Relaxed structures: Pbcm PbO(100) on R-3c Al2O3(0001)

3 cells of PbO(100) on 4 of Al2O3(0001), with [001] along [1-210]; the film is strained by +0.5% and −0.3% in the plane and +0.4% along its normal. The learned potential PET-MAD placed the film on the substrate, for up to three pairs of terminations. DFT then relaxed up to 6 Å on each side of the interface, with the rest of the substrate held and the rest of the film rigid, and the same atoms of each slab alone.

The strained slab of Pbcm PbO(100) alone (48 O and 48 Pb atoms), relaxed in r2SCAN+rVV10:
96
Lattice="4.7491 0 0 0 16.4512 0 0 0 33.6" pbc="T T F"
Pb 2.312 0.264 6.54
Pb 4.686 3.134 6.541
Pb 2.311 5.747 6.541
Pb 4.685 8.617 6.541
Pb 2.312 11.231 6.542
Pb 4.686 14.101 6.541
O 2.356 3.565 7.113
O 4.731 5.317 7.112
O 2.355 9.05 7.113
O 4.731 10.8 7.112
O 2.356 14.533 7.113
O 4.731 16.283 7.111
O 2.356 0.826 8.684
O 4.73 2.571 8.685
O 2.355 6.31 8.685
O 4.73 8.055 8.685
O 2.354 11.793 8.686
O 4.73 13.538 8.685
Pb 4.686 0.39 9.258
Pb 2.311 3.006 9.259
Pb 4.686 5.874 9.259
Pb 2.311 8.49 9.259
Pb 4.686 11.357 9.259
Pb 2.311 13.974 9.26
Pb 2.304 0.246 12.466
Pb 4.678 3.123 12.471
Pb 2.304 5.729 12.466
Pb 4.678 8.607 12.471
Pb 2.304 11.213 12.466
Pb 4.678 14.09 12.471
O 2.303 3.554 13.038
O 4.68 5.298 13.044
O 2.303 9.037 13.038
O 4.68 10.782 13.044
O 2.303 14.521 13.038
O 4.68 16.266 13.044
O 2.305 0.811 14.629
O 4.678 2.553 14.631
O 2.305 6.295 14.629
O 4.678 8.037 14.631
O 2.305 11.779 14.629
O 4.678 13.521 14.631
Pb 4.679 0.378 15.206
Pb 2.303 2.989 15.199
Pb 4.679 5.861 15.206
Pb 2.303 8.473 15.199
Pb 4.679 11.345 15.206
Pb 2.303 13.956 15.199
Pb 2.304 0.246 18.406
Pb 4.678 3.123 18.411
Pb 2.304 5.729 18.406
Pb 4.678 8.607 18.411
Pb 2.304 11.213 18.406
Pb 4.678 14.09 18.411
O 2.303 3.554 18.977
O 4.68 5.298 18.984
O 2.303 9.037 18.977
O 4.68 10.782 18.984
O 2.303 14.521 18.977
O 4.68 16.266 18.984
O 2.305 0.811 20.569
O 4.678 2.553 20.57
O 2.305 6.295 20.569
O 4.678 8.037 20.57
O 2.305 11.779 20.569
O 4.678 13.521 20.57
Pb 4.679 0.378 21.146
Pb 2.303 2.989 21.139
Pb 4.679 5.861 21.146
Pb 2.303 8.473 21.139
Pb 4.679 11.345 21.146
Pb 2.303 13.956 21.139
Pb 2.316 0.232 24.347
Pb 2.316 5.715 24.347
Pb 2.316 11.199 24.347
Pb 4.691 3.093 24.35
Pb 4.691 8.576 24.35
Pb 4.691 14.06 24.35
O 2.307 3.531 24.907
O 4.682 5.281 24.906
O 2.307 9.015 24.907
O 4.682 10.765 24.906
O 2.307 14.499 24.907
O 4.682 16.248 24.906
O 2.314 0.783 26.507
O 4.685 2.541 26.509
O 2.314 6.266 26.507
O 4.685 8.025 26.509
O 2.314 11.75 26.507
O 4.685 13.508 26.509
Pb 4.689 0.35 27.062
Pb 2.313 2.973 27.064
Pb 4.689 5.834 27.062
Pb 2.313 8.457 27.064
Pb 4.689 11.317 27.062
Pb 2.313 13.941 27.064
